Relaxed structures from a DFT study of an adatom of B on free-standing monolayer 2H-WSe2

They can include metastable forms and reference structures, such as a clean host or a free molecule. Learned potentials proposed many of the starting structures, and made any amorphous part.

A slab (BSe72W36, charge -2, net moment 1 μB), relaxed in r2SCAN+rVV10:
109
Lattice="19.7951 0 0 -9.8975 17.143 0 0 0 19" pbc="T T F"
Se -8.196 16.145 7.378
Se 8.104 16.111 7.445
Se 0.009 1.991 7.545
Se 16.522 1.948 7.646
Se 8.243 10.467 7.64
Se 3.269 13.317 7.64
Se 6.574 13.293 7.6
Se 4.902 16.183 7.607
Se 6.6 1.913 7.688
Se 9.895 1.904 7.679
Se 13.198 1.909 7.657
Se -1.636 4.749 7.709
Se 1.661 4.716 7.738
Se 4.939 4.762 7.672
Se 8.245 4.766 7.682
Se 11.551 4.765 7.675
Se 14.854 4.77 7.674
Se -3.297 7.616 7.694
Se -0.003 7.604 7.694
Se 3.286 7.611 7.683
Se 6.591 7.614 7.673
Se 9.897 7.617 7.674
Se 13.203 7.619 7.686
Se -4.951 10.486 7.684
Se -1.667 10.477 7.693
Se 1.63 10.465 7.673
Se 4.932 10.46 7.656
Se 11.555 10.462 7.666
Se -0.027 13.33 7.68
Se 9.98 13.336 7.669
Se -6.636 13.352 7.726
Se -3.334 13.355 7.693
Se -1.664 16.184 7.669
Se 1.626 16.188 7.659
Se 3.277 1.847 7.791
Se -5.015 16.257 7.779
W -9.858 17.099 8.906
W 16.482 -0.001 9.226
W 8.238 14.28 9.215
W 8.251 2.862 9.346
W 11.557 2.856 9.332
W 14.853 2.859 9.321
W 6.584 5.718 9.345
W 9.901 5.717 9.339
W 13.202 5.708 9.343
W 1.643 8.572 9.35
W 4.942 8.573 9.335
W 8.24 8.581 9.328
W 11.544 8.571 9.34
W -0.007 11.427 9.344
W 3.288 11.426 9.32
W 6.593 11.425 9.301
W 9.893 11.388 9.313
W 1.643 14.283 9.322
W 4.94 14.275 9.273
W -0.01 17.129 9.339
W 3.295 17.134 9.306
W 6.656 0.032 9.362
W -1.581 2.82 9.357
W 1.552 2.803 9.404
W 5.005 2.903 9.364
W 0.008 5.711 9.37
W 3.319 5.722 9.36
W 16.494 5.707 9.354
W -4.947 8.581 9.353
W -1.649 8.568 9.357
W -3.313 11.443 9.357
W 13.182 11.395 9.352
W -4.966 14.293 9.371
W -1.667 14.294 9.351
W -8.225 14.511 9.352
W -6.895 16.979 9.399
B 0.761 0.392 10.8
Se 8.335 16.232 10.759
Se 6.622 13.362 10.927
Se 9.899 13.371 10.913
Se 4.982 16.183 10.931
Se 3.33 1.874 11.001
Se 6.621 1.918 11.027
Se 9.91 1.903 10.998
Se 13.211 1.888 10.981
Se 16.507 1.857 10.952
Se -1.649 4.748 11.017
Se 14.847 4.743 11.007
Se 1.671 4.76 11.02
Se 4.955 4.779 11.04
Se 8.252 4.772 11.004
Se 11.55 4.757 11.002
Se -3.302 7.616 11.016
Se 0.002 7.621 11.025
Se 3.3 7.634 11.015
Se 6.598 7.63 10.998
Se 9.888 7.624 10.998
Se 13.193 7.616 11.007
Se -4.955 10.483 11.025
Se -1.656 10.483 11.013
Se 1.651 10.485 11.003
Se 4.95 10.491 10.982
Se 8.234 10.492 10.987
Se 11.525 10.474 11.006
Se -6.638 13.337 11.006
Se -3.318 13.349 11.028
Se 0 13.337 10.999
Se 3.312 13.34 10.97
Se -4.977 16.241 10.984
Se -1.639 16.184 11.034
Se 1.66 16.186 10.987
Se 0.002 2.11 11.421
Se -8.089 16.108 11.622

A slab (BSe72W36, net moment 1 μB), relaxed in r2SCAN+rVV10:
109
Lattice="19.7951 0 0 -9.8975 17.143 0 0 0 19" pbc="T T F"
Se 8.237 10.466 7.225
Se 6.585 13.326 7.225
Se 0.003 1.896 7.304
Se 3.293 1.895 7.307
Se 6.596 1.9 7.292
Se 9.898 1.905 7.281
Se 13.199 1.908 7.28
Se 16.499 1.907 7.285
Se -1.651 4.759 7.29
Se 1.646 4.754 7.292
Se 4.946 4.757 7.283
Se 8.249 4.76 7.277
Se 11.551 4.763 7.28
Se 14.847 4.763 7.285
Se -3.303 7.62 7.289
Se -0.006 7.615 7.284
Se 3.292 7.612 7.273
Se 6.597 7.613 7.266
Se 9.904 7.62 7.27
Se 13.199 7.621 7.285
Se -4.955 10.483 7.302
Se -1.658 10.477 7.292
Se 1.639 10.473 7.273
Se 4.936 10.468 7.255
Se 11.571 10.484 7.279
Se -3.311 13.333 7.306
Se -0.006 13.334 7.282
Se 3.293 13.334 7.265
Se 9.938 13.356 7.27
Se -4.957 16.185 7.309
Se -1.655 16.191 7.292
Se 1.648 16.192 7.276
Se 4.953 16.195 7.271
Se 8.268 16.208 7.28
Se -6.648 13.356 7.397
Se -8.252 16.136 7.397
W 9.901 0.001 8.947
W 8.251 2.859 8.947
W 11.548 2.858 8.945
W 14.848 2.856 8.949
W 3.299 5.715 8.948
W 6.6 5.717 8.94
W 9.897 5.718 8.939
W 13.197 5.717 8.949
W 1.648 8.57 8.941
W 4.947 8.569 8.928
W 8.247 8.58 8.923
W 11.543 8.577 8.942
W 0 11.428 8.947
W 3.296 11.428 8.927
W 6.6 11.429 8.902
W 9.862 11.434 8.89
W 1.653 14.285 8.939
W 4.956 14.279 8.921
W 8.236 14.252 8.891
W 3.302 17.141 8.938
W 6.601 17.138 8.941
W 3.321 0.01 8.988
W 6.599 0 8.965
W 19.783 0.011 8.992
W 1.644 2.859 8.969
W 4.951 2.862 8.957
W 18.143 2.857 8.958
W -0.002 5.715 8.953
W 16.494 5.713 8.952
W -1.651 8.569 8.953
W 14.844 8.57 8.957
W -3.301 11.423 8.968
W 13.201 11.411 8.991
W -4.93 14.298 8.988
W -1.645 14.285 8.957
W 11.48 14.247 9.134
B 9.671 13.204 10.191
Se -0.014 1.924 10.642
Se 3.308 1.93 10.636
Se 6.607 1.914 10.62
Se 9.902 1.907 10.612
Se 13.197 1.9 10.608
Se 16.492 1.893 10.615
Se -1.654 4.765 10.619
Se 1.65 4.773 10.621
Se 4.955 4.774 10.613
Se 8.25 4.77 10.607
Se 11.543 4.765 10.609
Se 14.843 4.76 10.615
Se -3.299 7.615 10.619
Se 0.004 7.621 10.615
Se 3.304 7.626 10.604
Se 6.602 7.632 10.595
Se 9.888 7.628 10.599
Se 13.184 7.623 10.615
Se -4.94 10.455 10.642
Se -1.64 10.472 10.62
Se 1.658 10.477 10.604
Se 4.959 10.482 10.581
Se 8.249 10.504 10.583
Se 11.495 10.494 10.606
Se -3.273 13.327 10.636
Se 0.013 13.333 10.612
Se 3.312 13.33 10.594
Se 6.621 13.318 10.583
Se 8.236 16.138 10.605
Se -1.637 16.193 10.619
Se 1.657 16.188 10.606
Se 4.951 16.177 10.597
Se -6.516 13.289 10.671
Se -4.929 16.201 10.656
Se -8.242 16.282 10.67
Se 10.487 13.673 11.775

A slab (BSe72W36, net moment 1 μB), relaxed in HSE06:
109
Lattice="19.7233 0 0 -9.8616 17.0809 0 0 0 19" pbc="T T F"
Se 8.207 10.428 7.235
Se 6.561 13.279 7.236
Se 0.002 1.888 7.311
Se 3.281 1.887 7.315
Se 6.572 1.893 7.299
Se 9.862 1.898 7.288
Se 13.151 1.9 7.288
Se 16.439 1.899 7.294
Se -1.645 4.741 7.297
Se 1.639 4.736 7.299
Se 4.928 4.739 7.289
Se 8.218 4.742 7.284
Se 11.508 4.745 7.288
Se 14.792 4.744 7.293
Se -3.291 7.591 7.296
Se -0.007 7.587 7.29
Se 3.279 7.583 7.28
Se 6.573 7.585 7.273
Se 9.867 7.592 7.279
Se 13.151 7.593 7.293
Se -4.938 10.445 7.31
Se -1.653 10.439 7.299
Se 1.633 10.435 7.28
Se 4.918 10.43 7.263
Se 11.529 10.446 7.291
Se -3.3 13.285 7.314
Se -0.006 13.285 7.289
Se 3.281 13.286 7.273
Se 9.905 13.309 7.289
Se -4.939 16.126 7.317
Se -1.649 16.132 7.299
Se 1.642 16.133 7.284
Se 4.935 16.136 7.28
Se 8.237 16.148 7.292
Se -6.625 13.308 7.406
Se -8.223 16.076 7.407
W 11.506 2.847 8.949
W 6.575 5.695 8.943
W 9.861 5.696 8.944
W 1.641 8.539 8.945
W 4.928 8.538 8.932
W 8.216 8.548 8.928
W 11.5 8.543 8.947
W 3.284 11.386 8.931
W 6.575 11.386 8.907
W 9.825 11.391 8.899
W 1.646 14.233 8.943
W 4.937 14.227 8.928
W 8.204 14.2 8.901
W 3.289 17.078 8.943
W 6.575 17.076 8.947
W 3.308 0.009 8.993
W 6.575 0 8.969
W 9.865 0.001 8.951
W 19.712 0.012 8.998
W 1.638 2.848 8.972
W 8.221 2.848 8.951
W 14.793 2.845 8.953
W 18.077 2.846 8.962
W 4.933 2.851 8.961
W -0.003 5.694 8.957
W 3.287 5.693 8.951
W 13.148 5.695 8.953
W 16.433 5.692 8.956
W -1.645 8.538 8.956
W 14.791 8.539 8.962
W -3.29 11.381 8.972
W 0 11.386 8.95
W 13.154 11.37 8.997
W -4.913 14.246 8.993
W -1.639 14.233 8.961
W 11.444 14.198 9.141
B 9.634 13.151 10.208
Se -0.014 1.919 10.644
Se 3.296 1.924 10.636
Se 6.583 1.907 10.62
Se 9.865 1.899 10.612
Se 13.148 1.893 10.61
Se 16.431 1.886 10.617
Se -1.648 4.748 10.619
Se 11.501 4.746 10.609
Se 14.789 4.742 10.616
Se 1.644 4.755 10.621
Se 4.936 4.756 10.613
Se 8.219 4.751 10.607
Se -3.287 7.586 10.619
Se 0.003 7.593 10.615
Se 3.291 7.597 10.604
Se 6.577 7.603 10.596
Se 9.851 7.598 10.6
Se 13.136 7.593 10.616
Se -4.92 10.415 10.644
Se -1.634 10.433 10.62
Se 1.651 10.438 10.604
Se 4.939 10.443 10.582
Se 8.215 10.463 10.586
Se 11.453 10.453 10.608
Se -3.26 13.279 10.636
Se 0.013 13.283 10.613
Se 3.299 13.28 10.595
Se 6.594 13.268 10.586
Se -1.631 16.134 10.62
Se 1.65 16.129 10.607
Se 4.932 16.118 10.599
Se 8.204 16.08 10.608
Se -6.488 13.239 10.675
Se -4.91 16.143 10.658
Se -8.213 16.229 10.674
Se 10.471 13.638 11.765

A slab (BSe72W36, charge +1), relaxed in HSE06:
109
Lattice="19.7233 0 0 -9.8616 17.0809 0 0 0 19" pbc="T T F"
Se 3.288 1.895 7.65
Se 6.574 1.893 7.646
Se 9.861 1.895 7.649
Se 16.436 1.904 7.641
Se 1.644 4.742 7.649
Se 4.931 4.742 7.642
Se 8.218 4.742 7.642
Se 11.505 4.742 7.649
Se 3.286 7.589 7.646
Se 6.575 7.589 7.643
Se 9.863 7.59 7.646
Se 4.924 16.124 7.642
Se 8.227 16.123 7.642
Se 0.001 1.895 7.659
Se 13.148 1.895 7.658
Se -1.641 4.718 7.668
Se 14.791 4.719 7.668
Se -3.287 7.574 7.659
Se -0.001 7.585 7.652
Se 13.15 7.585 7.652
Se -4.932 10.435 7.655
Se -1.642 10.435 7.654
Se 1.647 10.439 7.653
Se 4.931 10.435 7.651
Se 8.218 10.435 7.651
Se 11.502 10.439 7.653
Se -6.587 13.29 7.661
Se -3.287 13.284 7.655
Se 0.013 13.29 7.66
Se 3.309 13.292 7.67
Se 6.575 13.28 7.66
Se 9.841 13.292 7.67
Se -8.237 16.142 7.67
Se -4.935 16.13 7.653
Se -1.639 16.13 7.653
Se 1.663 16.142 7.669
W 6.576 17.078 9.242
W -0.017 0.031 9.333
W 3.287 0.004 9.318
W 6.575 -0.001 9.312
W 9.863 0.004 9.317
W 13.166 0.03 9.332
W -1.623 2.812 9.332
W 1.65 2.848 9.318
W 4.933 2.847 9.308
W 8.216 2.847 9.308
W 11.499 2.848 9.317
W 14.772 2.812 9.332
W 0.006 5.687 9.317
W 3.291 5.691 9.308
W 6.575 5.691 9.304
W 9.859 5.691 9.308
W 13.144 5.687 9.317
W 16.436 5.672 9.325
W -1.643 8.533 9.315
W 1.645 8.537 9.312
W 4.932 8.534 9.309
W 8.217 8.534 9.309
W 11.504 8.537 9.312
W 14.792 8.533 9.315
W -3.287 11.384 9.315
W 0.005 11.386 9.316
W 3.293 11.382 9.318
W 6.575 11.376 9.319
W 9.856 11.381 9.319
W 13.145 11.386 9.317
W -4.934 14.234 9.317
W -1.64 14.234 9.316
W 1.66 14.24 9.326
W 4.969 14.229 9.333
W 8.181 14.229 9.333
W 11.49 14.24 9.327
Se 0.03 1.912 11.005
Se 3.298 1.902 10.978
Se 6.575 1.898 10.971
Se 9.851 1.902 10.977
Se 13.119 1.912 11.005
Se -1.633 4.737 10.981
Se 1.655 4.748 10.977
Se 4.935 4.744 10.97
Se 8.215 4.744 10.969
Se 11.495 4.748 10.977
Se 14.782 4.737 10.981
Se -3.287 7.583 10.978
Se 0.003 7.588 10.976
Se 3.29 7.587 10.972
Se 6.575 7.584 10.97
Se 9.859 7.587 10.972
Se 13.147 7.588 10.976
Se -4.931 10.435 10.976
Se -1.642 10.435 10.976
Se 1.645 10.433 10.977
Se 4.931 10.422 10.979
Se 8.218 10.422 10.979
Se 11.504 10.433 10.977
Se 6.574 13.247 11.007
Se -6.579 13.285 10.98
Se -3.287 13.283 10.976
Se 0.005 13.285 10.979
Se 3.297 13.276 10.983
Se 9.852 13.276 10.983
Se -8.217 16.141 10.983
Se -4.929 16.132 10.977
Se -1.645 16.132 10.977
Se 1.643 16.141 10.982
Se 16.436 1.973 11.146
Se 4.864 16.091 11.147
Se 8.284 16.091 11.147
B 16.435 -0.002 11.359

A slab (BSe72W36, net moment 1 μB), relaxed in HSE06:
109
Lattice="19.7233 0 0 -9.8616 17.0809 0 0 0 19" pbc="T T F"
Se 8.074 16.047 7.61
Se 0.01 1.983 7.692
Se -8.142 16.099 7.7
Se 3.285 1.895 7.82
Se 6.569 1.897 7.803
Se 9.854 1.896 7.795
Se 13.138 1.901 7.78
Se 16.434 1.925 7.763
Se -1.643 4.74 7.799
Se 1.649 4.734 7.81
Se 4.928 4.741 7.802
Se 8.213 4.742 7.797
Se 11.501 4.746 7.789
Se 14.79 4.753 7.784
Se -3.285 7.591 7.795
Se 0 7.583 7.802
Se 3.283 7.585 7.801
Se 6.57 7.586 7.796
Se 9.86 7.588 7.79
Se 13.15 7.592 7.791
Se -4.93 10.44 7.796
Se -1.646 10.436 7.8
Se 1.638 10.433 7.798
Se 4.922 10.427 7.789
Se 8.216 10.428 7.782
Se 11.51 10.432 7.786
Se -6.578 13.288 7.8
Se -3.294 13.288 7.803
Se -0.007 13.282 7.798
Se 3.278 13.279 7.785
Se 6.564 13.257 7.766
Se 9.886 13.271 7.766
Se -4.938 16.142 7.812
Se -1.652 16.131 7.801
Se 1.629 16.129 7.788
Se 4.901 16.136 7.764
W 9.792 17.046 9.073
W 13.139 0.002 9.44
W 16.433 0.028 9.386
W -1.629 2.825 9.448
W 11.502 2.848 9.45
W 14.788 2.85 9.437
W 6.572 11.377 9.442
W 9.862 11.381 9.44
W 4.934 14.236 9.43
W 8.241 14.219 9.388
W 6.573 0.002 9.467
W 9.858 -0.001 9.457
W 1.634 2.833 9.472
W 4.934 2.849 9.469
W 8.216 2.846 9.46
W 0 5.684 9.464
W 3.289 5.692 9.466
W 6.573 5.692 9.461
W 9.86 5.693 9.454
W 13.146 5.693 9.45
W 16.432 5.691 9.453
W -4.932 8.54 9.455
W -1.644 8.537 9.46
W 1.641 8.537 9.463
W 4.928 8.538 9.458
W 8.218 8.538 9.451
W 11.504 8.538 9.451
W -3.29 11.387 9.461
W -0.002 11.386 9.46
W 3.286 11.386 9.453
W 13.145 11.385 9.454
W -4.938 14.238 9.465
W -1.647 14.233 9.462
W 1.642 14.233 9.452
W -8.227 14.257 9.453
W -6.59 17.079 9.476
Se 3.29 1.9 11.128
Se 6.578 1.9 11.129
Se 9.864 1.898 11.117
Se 13.15 1.897 11.104
Se 16.43 1.891 11.088
Se -1.652 4.73 11.112
Se 1.647 4.744 11.126
Se 4.934 4.747 11.129
Se 8.22 4.745 11.12
Se 11.505 4.744 11.113
Se 14.788 4.739 11.11
Se -3.29 7.587 11.117
Se -0.003 7.585 11.124
Se 3.287 7.593 11.125
Se 6.576 7.593 11.118
Se 9.861 7.591 11.114
Se 13.146 7.589 11.114
Se -4.936 10.437 11.118
Se -1.646 10.436 11.122
Se 1.645 10.44 11.12
Se 4.932 10.442 11.114
Se 8.218 10.439 11.106
Se 11.498 10.437 11.111
Se -6.589 13.283 11.114
Se -3.292 13.285 11.124
Se 0.002 13.285 11.119
Se 3.299 13.292 11.106
Se 6.594 13.297 11.076
Se 9.853 13.283 11.091
Se -4.928 16.134 11.127
Se -1.642 16.13 11.124
Se 1.647 16.131 11.113
Se 4.951 16.144 11.075
Se 8.247 16.149 11.063
B 0.17 0.091 11.15
Se 0.004 2.043 11.38
Se -8.084 16.057 11.39

A slab (BSe72W36, net moment 1 μB), relaxed in HSE06:
109
Lattice="19.7233 0 0 -9.8616 17.0809 0 0 0 19" pbc="T T F"
Se 4.785 16.047 7.61
Se 16.447 1.981 7.698
Se 8.295 16.1 7.699
Se -0.003 1.896 7.824
Se 3.282 1.897 7.806
Se 6.567 1.896 7.798
Se 9.851 1.901 7.783
Se 13.148 1.925 7.767
Se -1.638 4.733 7.815
Se 1.64 4.74 7.806
Se 4.926 4.742 7.799
Se 8.214 4.745 7.792
Se 14.794 4.739 7.803
Se 11.503 4.752 7.788
Se -3.288 7.583 7.805
Se -0.005 7.585 7.804
Se 3.282 7.585 7.798
Se 6.573 7.587 7.792
Se 9.863 7.592 7.793
Se 13.151 7.591 7.798
Se -4.933 10.436 7.802
Se -1.649 10.433 7.8
Se 1.635 10.427 7.791
Se 4.928 10.428 7.784
Se 8.223 10.432 7.788
Se 11.506 10.44 7.798
Se -6.582 13.289 7.805
Se -3.295 13.283 7.8
Se -0.009 13.28 7.787
Se 3.276 13.256 7.768
Se 6.598 13.271 7.767
Se 9.858 13.289 7.803
Se -8.226 16.142 7.814
Se -4.939 16.131 7.804
Se -1.658 16.129 7.791
Se 1.614 16.136 7.767
W 6.505 17.042 9.075
W 9.852 0.002 9.444
W 13.147 0.027 9.389
W 11.501 2.85 9.441
W 3.284 11.377 9.444
W 6.575 11.381 9.441
W 1.647 14.236 9.432
W 4.954 14.219 9.389
W 3.287 0.002 9.47
W 6.571 -0.001 9.46
W 1.647 2.849 9.472
W 4.929 2.846 9.463
W 8.215 2.848 9.453
W 14.808 2.825 9.454
W 18.069 2.833 9.478
W 0.002 5.692 9.47
W 3.286 5.692 9.463
W 6.573 5.692 9.456
W 9.859 5.693 9.453
W 13.146 5.691 9.456
W 16.436 5.684 9.468
W -1.646 8.537 9.465
W 1.641 8.538 9.461
W 4.93 8.537 9.453
W 8.217 8.538 9.453
W 11.504 8.54 9.458
W 14.792 8.537 9.463
W -3.289 11.386 9.462
W -0.001 11.386 9.455
W 9.858 11.385 9.456
W 13.146 11.388 9.463
W -4.935 14.233 9.465
W -1.645 14.233 9.455
W 11.497 14.239 9.468
W 8.207 14.258 9.454
W 9.845 17.078 9.478
Se 0.003 1.899 11.132
Se 3.291 1.899 11.132
Se 6.577 1.898 11.12
Se 9.862 1.897 11.108
Se 13.143 1.89 11.092
Se -1.64 4.745 11.13
Se 1.647 4.747 11.133
Se 4.933 4.746 11.123
Se 8.218 4.744 11.116
Se 11.501 4.739 11.113
Se 14.784 4.731 11.116
Se -3.29 7.586 11.127
Se 0 7.593 11.127
Se 3.289 7.593 11.12
Se 6.574 7.591 11.116
Se 9.859 7.59 11.116
Se 13.146 7.587 11.12
Se -4.933 10.437 11.124
Se -1.642 10.44 11.122
Se 1.645 10.441 11.116
Se 4.931 10.439 11.108
Se 8.211 10.437 11.113
Se 11.5 10.438 11.12
Se -6.58 13.285 11.126
Se -3.285 13.285 11.122
Se 0.012 13.292 11.108
Se 3.308 13.297 11.078
Se 6.565 13.283 11.092
Se 9.846 13.284 11.116
Se -8.215 16.134 11.13
Se -4.929 16.13 11.127
Se -1.64 16.131 11.116
Se 1.664 16.144 11.078
Se 4.962 16.149 11.063
B 16.605 0.097 11.152
Se 16.44 2.047 11.39
Se 8.349 16.06 11.389

A slab (BSe72W36, charge -1), relaxed in HSE06:
109
Lattice="19.7233 0 0 -9.8616 17.0809 0 0 0 19" pbc="T T F"
Se -0.112 2.129 7.591
Se -8.074 15.919 7.591
Se 6.57 1.883 7.747
Se 4.916 4.748 7.747
Se 1.635 4.838 7.715
Se -4.854 16.077 7.715
Se 3.235 1.867 7.76
Se 9.864 1.893 7.781
Se 13.144 1.9 7.811
Se 16.395 1.893 7.828
Se 8.213 4.741 7.779
Se 11.502 4.745 7.799
Se -1.685 4.797 7.795
Se 14.779 4.755 7.813
Se -3.297 7.605 7.811
Se -0.011 7.624 7.789
Se 3.29 7.627 7.776
Se 6.572 7.595 7.781
Se 9.86 7.588 7.799
Se 13.147 7.59 7.814
Se -4.924 10.423 7.811
Se -1.635 10.443 7.8
Se 8.217 10.433 7.811
Se 11.508 10.421 7.813
Se 1.656 10.459 7.792
Se 4.946 10.462 7.795
Se -6.549 13.223 7.795
Se -3.264 13.259 7.789
Se 0.024 13.285 7.792
Se 3.324 13.306 7.816
Se 6.618 13.322 7.83
Se 9.837 13.251 7.828
Se -1.611 16.116 7.776
Se 1.672 16.133 7.795
Se 4.985 16.15 7.83
Se 8.409 16.242 8.025
W 0.602 0.347 9.103
W 4.917 2.839 9.387
W 8.2 2.832 9.427
W 1.533 2.965 9.358
W 0.004 5.724 9.438
W 3.28 5.713 9.416
W 6.553 5.685 9.427
W 1.644 8.559 9.447
W 4.935 8.553 9.444
W -4.903 14.222 9.438
W -1.627 14.225 9.447
W -6.527 16.925 9.358
W -3.274 17.065 9.416
W 0.013 17.078 9.444
W 13.158 -0.002 9.471
W 16.42 0.045 9.531
W 11.488 2.847 9.458
W 14.768 2.866 9.48
W 18.015 2.897 9.451
W -3.303 5.717 9.476
W 9.851 5.687 9.452
W 13.136 5.695 9.472
W 8.21 8.525 9.458
W 11.5 8.528 9.472
W 14.791 8.539 9.478
W -1.645 8.555 9.465
W -6.561 11.361 9.476
W -3.275 11.379 9.465
W 0.013 11.395 9.458
W 3.3 11.395 9.46
W 6.578 11.396 9.471
W 9.866 11.356 9.48
W 1.657 14.241 9.46
W 8.249 14.197 9.531
W 11.517 14.152 9.451
W 4.962 14.252 9.49
B 9.706 16.991 10.945
Se 3.213 1.855 10.952
Se 6.534 1.89 11.07
Se 9.835 1.894 11.104
Se 13.122 1.903 11.13
Se 16.409 1.942 11.148
Se 4.904 4.713 11.07
Se 8.189 4.728 11.091
Se 11.483 4.74 11.122
Se -1.643 4.782 11.123
Se 1.647 4.772 11.096
Se 14.775 4.762 11.141
Se -3.283 7.607 11.138
Se 0.008 7.605 11.113
Se 3.291 7.595 11.094
Se 6.558 7.57 11.104
Se 9.846 7.574 11.122
Se 13.141 7.587 11.136
Se -4.915 10.434 11.138
Se -1.627 10.447 11.127
Se 1.654 10.445 11.118
Se 4.933 10.435 11.12
Se 8.209 10.412 11.13
Se 11.512 10.414 11.141
Se 9.886 13.239 11.148
Se -6.541 13.267 11.123
Se -3.272 13.285 11.113
Se 0.011 13.291 11.118
Se 3.297 13.29 11.125
Se -4.906 16.121 11.096
Se -1.639 16.133 11.094
Se 1.642 16.136 11.12
Se -0.046 1.972 11.191
Se 6.575 13.261 11.163
Se -8.177 16.055 11.19
Se 4.91 16.144 11.163
Se 8.073 16.048 11.409

A slab (BSe72W36, charge -1, net moment 2 μB), relaxed in HSE06:
109
Lattice="19.7233 0 0 -9.8616 17.0809 0 0 0 19" pbc="T T F"
Se 16.434 2.024 7.663
Se 4.826 16.068 7.671
Se 8.329 16.063 7.665
Se 0.004 1.896 7.811
Se 3.29 1.893 7.82
Se 6.574 1.892 7.827
Se 9.859 1.893 7.82
Se 13.144 1.897 7.812
Se -1.637 4.748 7.814
Se 1.643 4.744 7.819
Se 4.931 4.741 7.825
Se 8.218 4.741 7.825
Se 11.505 4.745 7.819
Se 14.785 4.748 7.814
Se -3.287 7.589 7.826
Se -0.001 7.592 7.826
Se 3.285 7.59 7.826
Se 6.574 7.589 7.825
Se 9.864 7.59 7.826
Se 13.15 7.592 7.826
Se -4.93 10.436 7.83
Se -1.644 10.437 7.83
Se 1.641 10.436 7.827
Se 4.928 10.434 7.82
Se 8.221 10.434 7.82
Se 11.509 10.435 7.827
Se -6.574 13.282 7.828
Se -3.287 13.282 7.831
Se 0.001 13.283 7.828
Se 3.287 13.275 7.816
Se 6.574 13.277 7.813
Se 9.864 13.273 7.816
Se -8.209 16.131 7.816
Se -4.928 16.126 7.828
Se -1.645 16.127 7.828
Se 1.637 16.132 7.817
W 16.444 0.003 9.034
W 1.646 2.845 9.475
W 4.93 2.843 9.485
W 8.219 2.843 9.485
W 11.502 2.846 9.476
W 14.806 2.832 9.455
W 18.063 2.83 9.453
W 0.001 5.692 9.481
W 3.286 5.69 9.484
W 6.574 5.691 9.485
W 9.863 5.69 9.484
W 13.148 5.692 9.482
W 16.436 5.683 9.478
W -4.93 8.537 9.489
W -1.644 8.537 9.489
W 1.642 8.539 9.488
W 4.93 8.538 9.484
W 8.219 8.539 9.485
W 11.507 8.538 9.488
W -6.574 11.385 9.49
W -3.287 11.384 9.492
W 0.001 11.386 9.49
W 3.287 11.384 9.483
W 6.575 11.38 9.477
W 9.862 11.383 9.483
W -4.932 14.231 9.49
W -1.642 14.231 9.49
W 1.651 14.235 9.481
W 4.937 14.25 9.458
W 8.214 14.248 9.456
W 11.499 14.235 9.48
W -6.573 17.078 9.483
W -3.287 17.076 9.489
W -0.001 17.078 9.484
W 3.307 17.074 9.458
W 9.842 17.07 9.455
Se -0.011 1.889 11.118
Se 3.281 1.895 11.143
Se 6.574 1.895 11.147
Se 9.867 1.896 11.144
Se 13.158 1.891 11.12
Se -1.645 4.721 11.13
Se 1.64 4.737 11.142
Se 4.929 4.741 11.145
Se 8.219 4.741 11.145
Se 11.508 4.738 11.143
Se 14.794 4.722 11.13
Se -3.287 7.577 11.146
Se -0.002 7.585 11.148
Se 3.287 7.588 11.146
Se 6.574 7.59 11.145
Se 9.862 7.588 11.146
Se 13.151 7.585 11.148
Se 1.646 10.438 11.149
Se 4.934 10.439 11.144
Se 8.215 10.439 11.144
Se 11.503 10.438 11.149
Se -6.584 13.288 11.148
Se 0.011 13.288 11.148
Se 3.305 13.293 11.133
Se 6.575 13.292 11.121
Se 9.845 13.293 11.132
Se -8.237 16.138 11.132
Se -4.935 16.129 11.15
Se -1.639 16.13 11.15
Se 1.662 16.139 11.133
Se -4.931 10.434 11.151
Se -1.642 10.435 11.151
Se -3.287 13.283 11.152
B 6.574 17.078 11.161
Se 16.435 1.979 11.332
Se 4.857 16.086 11.337
Se 8.29 16.085 11.333
